Relaxed structures from a DFT study of an O vacancy holding one H in amorphous In-Ga-Zn oxide (In:Ga:Zn = 1:2:1)

They can include metastable forms and reference structures, such as a clean host or a free molecule. Learned potentials proposed many of the starting structures, and made any amorphous part.

A periodic cell (Ga36HIn18O98Zn18, charge +1), relaxed in r2SCAN:
171
Lattice="13.0268 0 0 0 13.0268 0 0 0 13.0268" pbc="T T T"
Ga 3.336 8.237 0.036
O 12.836 3.843 0.137
Ga 1.297 2.689 0.173
O 8.48 12.916 0.156
Ga 10.362 8.103 0.349
O 8.126 5.387 0.497
O 7.004 2.515 0.553
O 4.839 9.099 0.56
Ga 8.627 1.588 0.698
O 10.161 9.948 0.683
O 12.347 8.454 0.802
Ga 11.949 10.325 0.798
O 0.275 11.651 0.9
Ga 11.313 3.133 0.953
Ga 1.464 5.888 1.138
Zn 8.794 11.283 1.129
O 2.285 4.234 1.208
Ga 0.071 0.462 1.347
O 1.745 1.322 1.359
O 4.3 2.332 1.401
O 2.903 7.075 1.508
O 7.348 9.928 1.597
O 11.712 1.621 1.898
Ga 9.112 5.564 2.002
O 9.685 7.347 1.961
O 10.629 4.515 2.054
Ga 3.738 3.959 2.279
Zn 5.631 8.952 2.324
In 3.422 0.497 2.447
O 5.503 4.523 2.362
O 0.321 6.169 2.507
O 8.521 1.74 2.552
In 6.384 2.323 2.579
O 6.91 7.49 2.584
Ga 8.388 8.615 2.582
O 2.981 11.517 2.739
Zn 12.678 8.113 2.757
O 12.007 10.167 2.796
O 9.683 11.967 2.775
O 5.553 0.336 2.858
In 0.93 11.045 3.009
Ga 6.43 5.859 3.236
Ga 2.722 7.824 3.188
O 1.337 8.985 3.271
O 0.323 0.066 3.407
O 4.23 8.753 3.545
O 8.152 5.16 3.595
In 11.819 5.255 3.598
Ga 9.216 0.456 3.674
Zn 12.072 1.58 3.785
Ga 10.494 10.621 3.755
O 9.209 9.356 4.003
O 3.168 3.95 4.101
O 12.507 3.414 4.272
O 3.156 0.982 4.428
Ga 6.059 12.561 4.425
O 12.06 7.152 4.534
O 6.074 2.708 4.624
In 3.493 10.381 4.554
O 2.413 6.84 4.742
O 7.783 0.162 4.806
O 10.654 0.76 4.785
O 5.547 6.266 4.751
O 5.539 10.872 4.82
Zn 1.353 3.757 4.863
Zn 4.227 2.415 5.094
Zn 3.798 5.51 5.12
O 1.61 11.143 5.144
In 1.43 0.235 5.321
Ga 8.616 4.636 5.371
O 10.435 5.091 5.465
Ga 0.709 7.014 5.468
O 11.163 11.02 5.474
O 8.615 2.848 5.697
Ga 7.149 1.683 5.794
O 1.079 2.211 6.016
O 5.645 0.39 6.072
Zn 11.794 3.614 6.119
O 0.588 5.23 6.055
Zn 10.822 6.997 6.064
Ga 11.198 12.996 6.38
Ga 6.122 6.468 6.48
O 0.389 8.448 6.531
O 3.744 9.263 6.452
In 0.203 10.492 6.639
In 5.962 9.948 6.658
O 7.584 5.391 6.765
O 12.974 12.615 6.837
O 9.521 8.191 6.855
In 9.868 10.21 6.917
O 4.42 5.773 7.024
O 11.233 1.791 7.138
O 4.039 2.435 7.072
O 7.803 10.837 7.112
Zn 3.287 7.408 7.237
O 2.7 0.224 7.409
Ga 4.498 0.611 7.429
Zn 9.383 2.343 7.413
O 6.276 8.039 7.397
Ga 2.151 2.168 7.493
O 7.719 1.211 7.636
O 10.003 12.269 7.647
Ga 8.181 12.454 7.913
O 12.282 3.99 8.024
Ga 0.834 5.069 8.006
O 1.639 6.742 8.098
O 11.404 6.765 8.128
O 2.236 3.864 8.185
Ga 3.354 9.944 8.186
O 11.778 9.906 8.163
Zn 4.311 4.196 8.262
O 1.68 10.613 8.302
O 4.902 10.995 8.255
Zn 12.966 8.07 8.445
Ga 12.306 2.203 8.61
Ga 9.863 7.746 8.608
O 9.28 3.701 8.731
H 5.077 0.554 8.93
O 6.025 3.425 8.941
Zn 10.771 5.043 8.853
O 0.994 1.637 8.951
In 7.507 4.916 8.992
In 1.427 12.564 8.996
O 3.686 8.321 9.065
Zn 5.629 7.94 9.319
O 8.92 6.481 9.497
O 7.469 12.36 9.636
In 6.61 1.594 9.674
O 9.722 9.298 9.668
Zn 6.072 11 9.791
O 3.573 5.052 9.978
O 6.172 6.241 10.033
O 11.373 1.839 10.128
O 0.765 5.073 10.065
In 11.428 10.658 10.089
Zn 2.138 3.7 10.236
In 2.242 6.868 10.171
O 0.44 7.979 10.341
O 12.898 12.189 10.268
O 6.583 9.208 10.473
In 9.659 2.903 10.773
O 10.774 4.671 10.783
O 8.231 1.408 10.919
Ga 8.404 9.198 10.929
O 2.463 12.316 10.948
O 7.97 4.29 11.13
Ga 4.836 5.666 11.123
O 10.423 12.304 11.063
Ga 11.917 0.44 11.198
Ga 8.588 12.578 11.32
O 4.962 1.387 11.384
Ga 4.112 12.809 11.356
In 9.169 6.034 11.589
O 5.301 11.519 11.553
In 12.492 5.388 11.665
O 3.761 7.074 11.697
O 2.571 2.776 11.866
O 12.433 10.094 11.877
O 8.144 10.786 11.852
Zn 1.192 11.166 11.986
Ga 0.344 8.388 12.173
O 5.253 4.312 12.341
O 11.008 6.722 12.35
O 8.711 7.995 12.258
Ga 4.315 2.697 12.543
O 1.001 6.552 12.519
O 1.944 9.328 12.547
O 12.917 1.108 12.565
In 6.333 10.063 12.65
Ga 7.073 4.119 12.74
O 9.915 2.632 12.908

A periodic cell (Ga36HIn18O98Zn18, charge +1), relaxed in HSE06:
171
Lattice="13.0268 0 0 0 13.0268 0 0 0 13.0268" pbc="T T T"
Ga 3.343 8.236 0.028
O 12.856 3.817 0.149
O 8.5 12.92 0.124
Ga 1.422 2.861 0.33
Ga 10.374 8.099 0.338
O 8.149 5.382 0.505
O 4.843 9.096 0.547
O 6.988 2.517 0.55
O 10.179 9.949 0.649
Ga 8.614 1.585 0.679
O 12.35 8.459 0.784
Ga 11.961 10.322 0.791
Ga 11.316 3.117 0.946
O 0.293 11.638 0.927
Zn 8.8 11.276 1.099
Ga 0.036 0.471 1.237
Ga 1.455 5.959 1.169
O 1.711 1.333 1.321
O 2.289 4.304 1.315
O 4.273 2.358 1.422
O 2.899 7.114 1.52
O 7.347 9.922 1.574
O 11.727 1.622 1.895
O 9.684 7.352 1.945
Ga 9.138 5.564 2.002
O 10.651 4.513 2.061
Ga 3.778 3.981 2.332
Zn 5.626 8.944 2.313
O 5.529 4.537 2.367
In 3.378 0.511 2.466
O 8.502 1.715 2.53
O 0.283 6.198 2.505
In 6.382 2.293 2.572
O 6.907 7.493 2.579
Ga 8.382 8.613 2.558
O 2.966 11.539 2.75
Zn 12.666 8.137 2.772
O 11.999 10.171 2.788
O 9.663 11.956 2.765
O 5.516 0.338 2.853
In 0.916 11.074 3.024
Ga 6.456 5.865 3.244
Ga 2.712 7.87 3.195
O 1.324 9.017 3.262
O 0.356 0.079 3.434
O 4.22 8.791 3.54
O 8.177 5.181 3.602
In 11.829 5.246 3.611
Ga 9.209 0.444 3.659
Ga 10.48 10.614 3.738
Zn 12.094 1.567 3.771
O 9.201 9.348 3.977
O 3.194 3.96 4.132
O 12.527 3.417 4.277
O 3.143 0.996 4.435
Ga 6.037 12.578 4.421
O 6.077 2.692 4.599
O 12.071 7.129 4.562
In 3.49 10.404 4.562
O 2.401 6.842 4.709
O 7.765 0.169 4.781
O 10.648 0.757 4.758
O 5.57 6.275 4.754
O 5.519 10.899 4.845
Zn 1.367 3.749 4.888
Zn 4.235 2.411 5.11
Zn 3.807 5.552 5.118
O 1.622 11.144 5.158
In 1.425 0.233 5.328
Ga 8.623 4.641 5.378
O 10.442 5.076 5.47
Ga 0.719 7.006 5.483
O 11.139 11.007 5.453
O 8.6 2.859 5.709
Ga 7.153 1.682 5.779
O 1.096 2.203 6.034
O 5.634 0.416 6.063
Zn 11.801 3.594 6.123
O 0.625 5.227 6.077
Zn 10.82 6.978 6.079
Ga 11.19 12.985 6.348
Ga 6.133 6.473 6.483
O 0.439 8.451 6.536
O 3.75 9.266 6.452
In 5.958 9.954 6.658
In 0.216 10.488 6.652
O 7.59 5.397 6.77
O 12.959 12.598 6.792
O 9.525 8.191 6.862
In 9.865 10.202 6.891
O 4.431 5.781 7.022
O 11.228 1.788 7.115
O 4.033 2.439 7.085
O 7.802 10.826 7.102
Zn 3.299 7.41 7.267
O 2.711 0.23 7.449
Ga 4.501 0.626 7.431
Zn 9.377 2.337 7.42
O 6.269 8.048 7.386
Ga 2.145 2.153 7.519
O 7.717 1.193 7.623
O 9.992 12.258 7.602
Ga 8.182 12.438 7.903
O 12.293 3.975 8.033
Ga 0.849 5.047 8.025
O 1.647 6.722 8.115
O 11.401 6.76 8.133
O 11.767 9.877 8.137
O 2.238 3.836 8.235
Ga 3.36 9.946 8.177
Zn 4.314 4.2 8.266
O 1.696 10.628 8.296
O 4.909 10.984 8.254
Zn 12.972 8.047 8.437
Ga 12.288 2.18 8.601
Ga 9.863 7.74 8.61
O 9.276 3.695 8.741
H 5.099 0.548 8.934
O 0.967 1.61 8.944
O 6.041 3.427 8.946
Zn 10.783 5.029 8.868
In 7.52 4.914 9.001
In 1.432 12.557 9.019
O 3.689 8.329 9.069
Zn 5.642 7.943 9.313
O 8.942 6.459 9.499
In 6.627 1.595 9.638
O 7.46 12.358 9.622
O 9.726 9.271 9.687
Zn 6.067 10.995 9.798
O 3.583 5.066 9.979
O 6.175 6.236 10.021
O 11.303 1.798 10.076
O 0.767 5.084 10.09
In 11.435 10.609 10.064
O 12.827 12.176 10.146
In 2.247 6.87 10.172
Zn 2.149 3.725 10.281
O 0.461 7.983 10.343
O 6.587 9.205 10.481
In 9.655 2.901 10.778
O 10.794 4.651 10.798
O 8.219 1.409 10.901
Ga 8.405 9.199 10.942
O 10.362 12.23 10.972
O 2.433 12.327 10.978
Ga 11.83 0.369 11.119
O 7.987 4.3 11.14
Ga 4.847 5.67 11.121
Ga 8.567 12.568 11.292
O 4.936 1.379 11.402
Ga 4.09 12.809 11.369
O 5.263 11.509 11.549
In 9.193 6.027 11.587
In 12.5 5.372 11.686
O 3.755 7.064 11.7
O 2.599 2.864 11.943
O 12.462 10.116 11.865
O 8.109 10.784 11.855
Zn 1.214 11.157 12.037
O 8.738 7.981 12.243
Ga 0.353 8.394 12.166
O 5.277 4.324 12.341
O 11.02 6.705 12.354
O 12.742 0.988 12.516
O 0.995 6.55 12.533
O 1.953 9.319 12.549
Ga 4.357 2.705 12.559
In 6.314 10.073 12.643
Ga 7.093 4.128 12.748
O 9.893 2.657 12.918

A periodic cell (Ga36In18O99Zn18), relaxed in r2SCAN:
171
Lattice="13.0268 0 0 0 13.0268 0 0 0 13.0268" pbc="T T T"
Ga 3.366 8.222 0.024
Ga 1.268 2.65 0.135
O 12.83 3.836 0.124
O 8.475 12.949 0.141
Ga 10.381 8.094 0.354
O 8.108 5.422 0.514
O 4.853 9.103 0.549
O 7.018 2.562 0.604
O 10.202 9.957 0.642
Ga 8.62 1.605 0.716
O 12.369 8.477 0.726
Ga 11.984 10.351 0.726
Ga 11.3 3.153 0.949
O 0.32 11.656 0.898
Ga 1.459 5.884 1.115
Zn 8.797 11.274 1.066
O 2.277 4.239 1.232
Ga 0.085 0.46 1.347
O 1.746 1.332 1.361
O 4.294 2.357 1.471
O 2.903 7.069 1.484
O 7.345 9.943 1.605
O 11.72 1.629 1.871
Ga 9.114 5.591 2.006
O 9.692 7.375 1.985
O 10.607 4.505 2.076
Ga 3.717 3.973 2.324
Zn 5.652 8.984 2.311
In 3.433 0.494 2.431
O 5.486 4.542 2.404
O 0.277 6.186 2.453
O 8.519 1.739 2.571
In 6.375 2.33 2.614
O 6.916 7.504 2.6
Ga 8.382 8.641 2.589
Zn 12.672 8.119 2.713
O 12.014 10.152 2.747
O 2.984 11.515 2.734
O 9.681 11.969 2.744
O 5.557 0.333 2.876
In 0.932 11.039 2.998
Ga 6.432 5.877 3.249
Ga 2.726 7.822 3.159
O 1.333 8.975 3.24
O 0.306 0.059 3.391
O 4.231 8.752 3.509
O 8.151 5.165 3.603
In 11.819 5.256 3.599
Ga 9.198 0.436 3.675
Ga 10.51 10.625 3.71
Zn 12.061 1.576 3.762
O 9.215 9.377 4.013
O 3.162 3.943 4.142
O 12.496 3.409 4.268
O 3.138 0.989 4.406
Ga 6.048 12.55 4.443
O 12.048 7.153 4.525
In 3.487 10.362 4.546
O 6.066 2.69 4.663
O 2.395 6.812 4.684
O 7.772 0.153 4.817
O 10.645 0.763 4.772
O 5.543 6.293 4.76
O 5.535 10.848 4.796
Zn 1.341 3.757 4.877
Zn 4.221 2.38 5.13
Zn 3.798 5.518 5.117
O 1.604 11.129 5.123
In 1.428 0.229 5.311
Ga 8.61 4.617 5.376
Ga 0.706 7.022 5.439
O 11.183 11.007 5.427
O 10.431 5.076 5.469
O 8.599 2.833 5.726
Ga 7.132 1.654 5.838
O 1.061 2.209 6.015
O 0.578 5.244 6.039
O 5.62 0.354 6.099
Zn 11.763 3.577 6.113
Zn 10.822 6.978 6.076
O 3.723 9.205 6.415
Ga 11.195 13.005 6.365
Ga 6.119 6.461 6.488
O 0.411 8.451 6.507
In 5.986 9.913 6.621
In 0.195 10.495 6.627
O 7.589 5.396 6.761
In 9.854 10.203 6.831
O 12.962 12.616 6.79
O 9.517 8.183 6.863
O 4.415 5.762 7.019
O 7.813 10.848 7.027
O 4.037 2.38 7.105
O 11.213 1.788 7.152
Zn 3.279 7.381 7.244
O 2.644 0.188 7.333
O 6.281 8.025 7.411
Ga 4.455 0.519 7.464
Ga 2.153 2.162 7.48
Zn 9.348 2.315 7.455
O 10.017 12.246 7.607
O 7.694 1.179 7.667
Ga 8.198 12.428 7.926
O 12.275 3.983 8.007
Ga 0.82 5.065 7.987
O 2.239 3.879 8.144
O 1.623 6.737 8.099
O 11.405 6.771 8.124
Ga 3.349 9.905 8.147
O 11.767 9.878 8.135
Zn 4.301 4.182 8.249
O 4.92 10.899 8.187
O 1.683 10.593 8.281
Zn 12.971 8.078 8.421
Ga 12.312 2.196 8.613
Ga 9.879 7.778 8.626
O 9.269 3.714 8.731
Zn 10.768 5.045 8.84
O 6.025 3.491 8.919
O 1.016 1.664 8.952
In 7.514 4.952 8.99
In 1.464 12.559 8.99
O 3.678 8.296 9.057
O 4.911 0.422 9.227
Zn 5.631 7.972 9.345
O 8.94 6.492 9.502
O 9.743 9.303 9.718
Zn 6.065 11.044 9.738
O 7.665 12.14 9.652
In 6.499 1.687 9.774
O 3.569 5.037 9.979
O 6.176 6.262 10.045
O 11.372 1.873 10.138
O 0.756 5.052 10.055
In 11.434 10.687 10.053
O 12.799 12.283 10.069
Zn 2.132 3.674 10.209
In 2.233 6.838 10.169
O 0.424 7.96 10.327
O 6.593 9.229 10.492
O 8.222 1.384 10.84
In 9.634 2.905 10.766
O 10.77 4.677 10.765
O 2.475 12.369 10.895
Ga 8.401 9.233 10.969
Ga 4.204 12.954 10.967
O 7.952 4.29 11.147
Ga 4.838 5.659 11.116
O 10.446 12.294 11.134
Ga 11.923 0.447 11.176
Ga 8.599 12.565 11.306
O 5.245 11.555 11.458
O 5.059 1.451 11.584
In 9.176 6.022 11.599
In 12.489 5.387 11.662
O 3.765 7.074 11.677
O 12.545 10.181 11.823
O 2.57 2.805 11.872
O 8.147 10.784 11.954
Zn 1.351 11.187 12.007
Ga 0.39 8.424 12.134
O 8.781 7.989 12.242
O 5.235 4.358 12.389
O 12.952 1.091 12.542
O 1.017 6.556 12.489
O 10.985 6.584 12.512
O 1.993 9.333 12.533
Ga 4.296 2.727 12.617
In 6.252 10.172 12.609
Ga 7.054 4.15 12.768
O 9.902 2.648 12.905

A periodic cell (Ga36HIn18O98Zn18, net moment 1 μB), relaxed in r2SCAN:
171
Lattice="13.0268 0 0 0 13.0268 0 0 0 13.0268" pbc="T T T"
O 12.815 3.853 0.13
Ga 3.376 8.076 0.092
O 8.509 12.941 0.103
Ga 1.277 2.683 0.187
O 3.232 12.602 0.171
Ga 10.41 8.092 0.342
O 6.992 2.506 0.485
O 8.107 5.391 0.466
O 4.759 9.171 0.53
Zn 2.313 10.968 0.637
Ga 8.631 1.609 0.658
O 12.354 8.456 0.834
O 10.112 9.912 0.775
Ga 11.907 10.325 0.778
Ga 11.296 3.142 0.95
O 2.269 4.256 1.146
Ga 1.408 5.88 1.132
Zn 8.747 11.284 1.063
O 0.211 11.615 1.095
O 4.273 2.359 1.338
Ga 0.027 0.465 1.387
O 7.281 9.926 1.485
O 1.567 1.509 1.578
O 2.92 6.973 1.569
O 11.605 1.594 1.88
O 9.659 7.342 1.939
Ga 9.106 5.562 1.967
O 10.609 4.501 2.081
In 3.38 0.416 2.182
Ga 3.707 3.964 2.228
O 5.474 4.527 2.314
Zn 5.61 8.991 2.273
O 8.476 1.752 2.504
In 6.322 2.289 2.495
O 0.311 6.155 2.539
O 6.848 7.481 2.464
Ga 8.335 8.608 2.467
O 2.729 11.381 2.587
O 5.516 0.284 2.726
O 9.614 11.956 2.737
Zn 12.62 8.102 2.778
O 11.871 10.063 2.878
Ga 6.403 5.866 3.171
Ga 2.681 7.784 3.216
In 0.675 11.011 3.232
O 1.287 8.942 3.364
O 0.195 0.058 3.488
O 4.191 8.75 3.47
Ga 9.162 0.456 3.616
O 8.131 5.189 3.564
In 11.79 5.261 3.624
Zn 11.991 1.603 3.77
Ga 10.328 10.583 3.759
O 9.016 9.345 3.957
O 3.143 3.93 4.055
O 3.171 0.827 4.251
O 12.477 3.414 4.277
Ga 5.989 12.574 4.327
O 6.012 2.664 4.538
In 3.434 10.355 4.485
O 12.046 7.158 4.565
O 7.719 0.157 4.728
O 5.539 6.267 4.704
O 5.481 10.871 4.712
O 10.546 0.821 4.766
Zn 1.328 3.799 4.829
O 2.434 6.83 4.798
Zn 4.158 2.3 4.98
Zn 3.818 5.449 5.091
O 1.639 11.161 5.181
In 1.431 0.275 5.27
Ga 8.589 4.646 5.331
O 11.001 11.062 5.446
O 10.411 5.089 5.467
Ga 0.705 7.062 5.484
Ga 7.103 1.673 5.726
O 8.554 2.862 5.658
O 5.597 0.376 5.989
O 1.137 2.24 5.97
O 0.562 5.258 6.034
Zn 11.769 3.58 6.121
Zn 10.804 6.993 6.071
Ga 11.144 12.967 6.294
Ga 6.117 6.478 6.432
O 3.727 9.25 6.391
O 0.442 8.518 6.542
In 5.985 9.964 6.542
O 7.576 5.405 6.735
O 12.927 12.643 6.688
In 0.305 10.575 6.777
O 9.54 8.209 6.856
O 4.042 2.436 6.981
O 4.428 5.769 6.987
In 9.886 10.231 7.005
O 11.223 1.788 7.113
O 7.804 10.853 7.075
Zn 3.272 7.402 7.157
O 6.286 8.064 7.318
O 2.699 0.236 7.392
Ga 4.503 0.614 7.383
Zn 9.355 2.329 7.358
Ga 2.169 2.169 7.469
O 7.681 1.214 7.569
O 9.998 12.308 7.66
Ga 8.168 12.476 7.872
O 12.309 3.962 8.008
Ga 0.839 5.064 7.973
O 2.256 3.877 8.148
O 1.638 6.741 8.069
O 11.432 6.786 8.137
Ga 3.408 9.93 8.133
O 4.944 10.986 8.134
Zn 4.323 4.185 8.213
O 11.833 9.933 8.176
Zn 13.001 8.079 8.449
O 1.785 10.69 8.375
Ga 12.324 2.147 8.582
Ga 9.869 7.75 8.607
O 9.299 3.699 8.68
H 5.121 0.548 8.85
Zn 10.8 5.033 8.809
O 6.023 3.425 8.924
O 1.041 1.666 8.951
In 7.524 4.903 8.95
O 3.722 8.301 9.009
Zn 5.673 7.955 9.248
In 1.72 12.62 9.238
O 8.933 6.473 9.474
O 9.72 9.353 9.585
O 7.488 12.368 9.607
In 6.57 1.583 9.69
Zn 6.082 11.016 9.682
O 3.571 5.037 9.948
O 6.178 6.242 9.959
O 11.43 1.863 10.141
O 0.779 5.101 10.055
In 2.275 6.861 10.132
In 11.536 10.694 10.099
O 12.945 12.287 10.123
Zn 2.121 3.68 10.207
O 0.568 8.083 10.34
O 6.622 9.211 10.422
In 9.692 2.911 10.73
O 10.801 4.692 10.731
O 8.266 1.417 10.851
Ga 8.444 9.245 10.895
O 7.987 4.295 11.089
Ga 4.863 5.644 11.057
O 10.484 12.32 11.059
Ga 12.001 0.439 11.184
O 5.162 11.421 11.342
Ga 8.641 12.596 11.269
O 4.997 1.391 11.35
In 9.194 6.022 11.569
Ga 4.08 12.822 11.629
In 12.508 5.398 11.666
O 3.795 7.047 11.678
O 8.133 10.818 11.827
O 2.543 2.752 11.85
O 12.21 9.958 11.9
O 8.816 8.012 12.176
Ga 0.385 8.507 12.173
O 5.261 4.313 12.288
Ga 4.311 2.695 12.487
O 0.999 6.611 12.522
O 10.993 6.578 12.5
In 6.256 10.085 12.532
O 12.952 1.093 12.592
Ga 7.077 4.115 12.693
O 1.997 9.277 12.825
O 9.898 2.689 12.881

A periodic cell (Ga36HIn18O98Zn18, net moment 1 μB), relaxed in HSE06:
171
Lattice="13.0268 0 0 0 13.0268 0 0 0 13.0268" pbc="T T T"
O 12.813 3.849 0.129
Ga 3.369 8.073 0.077
O 8.513 12.944 0.084
Ga 1.288 2.703 0.207
O 3.237 12.601 0.177
Ga 10.411 8.097 0.329
O 6.993 2.516 0.489
O 8.125 5.382 0.465
O 4.783 9.123 0.493
Zn 2.281 10.981 0.64
Ga 8.623 1.605 0.651
O 12.35 8.459 0.834
O 10.12 9.916 0.759
Ga 11.911 10.318 0.776
Ga 11.294 3.142 0.948
Ga 1.406 5.889 1.143
Zn 8.744 11.283 1.051
O 0.203 11.617 1.096
O 2.262 4.263 1.175
O 4.272 2.363 1.342
Ga 0.025 0.469 1.368
O 7.279 9.913 1.463
O 1.57 1.498 1.565
O 2.905 6.992 1.566
O 11.62 1.603 1.875
O 9.653 7.34 1.915
Ga 9.111 5.561 1.968
O 10.619 4.509 2.083
In 3.371 0.406 2.189
Ga 3.708 3.959 2.241
Zn 5.597 8.955 2.246
O 5.468 4.53 2.316
Ga 8.325 8.598 2.443
O 8.457 1.727 2.494
In 6.315 2.265 2.484
O 0.293 6.158 2.533
O 6.846 7.468 2.457
O 2.711 11.387 2.594
O 5.498 0.276 2.728
O 9.588 11.947 2.736
Zn 12.617 8.108 2.782
O 11.867 10.076 2.878
Ga 6.407 5.856 3.169
Ga 2.666 7.807 3.207
In 0.666 11.02 3.237
O 1.275 8.959 3.354
O 0.201 0.059 3.488
O 4.172 8.776 3.454
Ga 9.146 0.443 3.615
O 8.136 5.195 3.564
In 11.799 5.256 3.627
Ga 10.31 10.574 3.746
Zn 11.985 1.601 3.764
O 9.012 9.327 3.927
O 3.149 3.934 4.064
O 3.165 0.821 4.249
O 12.474 3.419 4.289
Ga 5.967 12.586 4.337
O 6.008 2.642 4.514
In 3.43 10.358 4.497
O 12.059 7.139 4.578
O 7.7 0.158 4.722
O 5.551 6.27 4.699
O 5.456 10.892 4.748
O 10.535 0.818 4.753
Zn 1.328 3.791 4.842
O 2.421 6.84 4.774
Zn 4.152 2.297 4.983
Zn 3.815 5.479 5.075
O 1.642 11.159 5.183
In 1.427 0.269 5.258
Ga 8.586 4.653 5.334
O 10.949 11.066 5.432
O 10.406 5.091 5.465
Ga 0.713 7.059 5.499
Ga 7.102 1.674 5.717
O 8.535 2.875 5.67
O 5.588 0.396 5.994
O 1.158 2.221 5.965
O 0.588 5.257 6.049
Zn 11.753 3.585 6.127
Zn 10.804 6.991 6.077
Ga 11.134 12.952 6.272
Ga 6.119 6.481 6.427
O 3.722 9.258 6.4
O 0.448 8.521 6.551
In 5.989 9.975 6.553
O 12.915 12.62 6.646
O 7.577 5.414 6.737
In 0.335 10.574 6.804
O 9.556 8.224 6.869
O 4.033 2.444 6.986
O 4.433 5.773 6.976
In 9.892 10.237 7.007
O 11.215 1.789 7.103
O 7.808 10.852 7.08
Zn 3.289 7.405 7.186
O 6.273 8.071 7.301
O 2.714 0.241 7.427
Ga 4.506 0.64 7.393
Zn 9.344 2.328 7.364
Ga 2.156 2.152 7.48
O 7.68 1.205 7.561
O 9.997 12.308 7.648
Ga 8.173 12.474 7.871
O 12.31 3.96 8.012
Ga 0.849 5.05 7.981
O 1.642 6.73 8.075
O 11.428 6.788 8.145
Ga 3.42 9.933 8.141
O 2.246 3.849 8.177
Zn 4.324 4.184 8.204
O 11.841 9.951 8.181
O 4.962 10.966 8.151
O 1.805 10.706 8.382
Zn 13 8.068 8.454
Ga 12.305 2.142 8.575
Ga 9.874 7.752 8.614
O 9.299 3.698 8.691
Zn 10.806 5.031 8.829
H 5.133 0.549 8.863
O 1.009 1.635 8.931
O 6.041 3.426 8.923
In 7.533 4.903 8.957
O 3.727 8.305 9.014
Zn 5.688 7.959 9.244
In 1.726 12.623 9.26
O 8.945 6.465 9.475
O 9.734 9.344 9.598
O 7.499 12.375 9.605
In 6.584 1.593 9.681
Zn 6.095 11.024 9.701
O 3.58 5.043 9.935
O 6.177 6.237 9.949
O 11.414 1.855 10.133
O 0.78 5.111 10.069
In 2.274 6.86 10.127
In 11.549 10.694 10.105
O 12.957 12.277 10.139
Zn 2.131 3.703 10.227
O 0.589 8.084 10.344
O 6.633 9.211 10.427
In 9.693 2.913 10.737
O 8.269 1.423 10.837
O 10.806 4.682 10.75
Ga 8.455 9.247 10.898
Ga 4.864 5.646 11.048
O 10.487 12.315 11.038
O 7.997 4.305 11.095
Ga 12 0.437 11.174
Ga 8.649 12.597 11.258
O 4.999 1.398 11.358
O 5.179 11.422 11.366
In 9.202 6.026 11.567
In 12.51 5.395 11.675
O 3.773 7.027 11.672
Ga 4.118 12.827 11.664
O 8.13 10.818 11.817
O 2.551 2.775 11.871
O 12.215 9.95 11.897
O 8.814 8.007 12.17
Ga 0.388 8.504 12.173
O 5.27 4.317 12.278
O 11.003 6.612 12.45
Ga 4.319 2.704 12.495
O 0.984 6.608 12.536
In 6.268 10.07 12.526
O 12.938 1.09 12.586
Ga 7.083 4.121 12.692
O 1.999 9.279 12.821
O 9.894 2.684 12.887
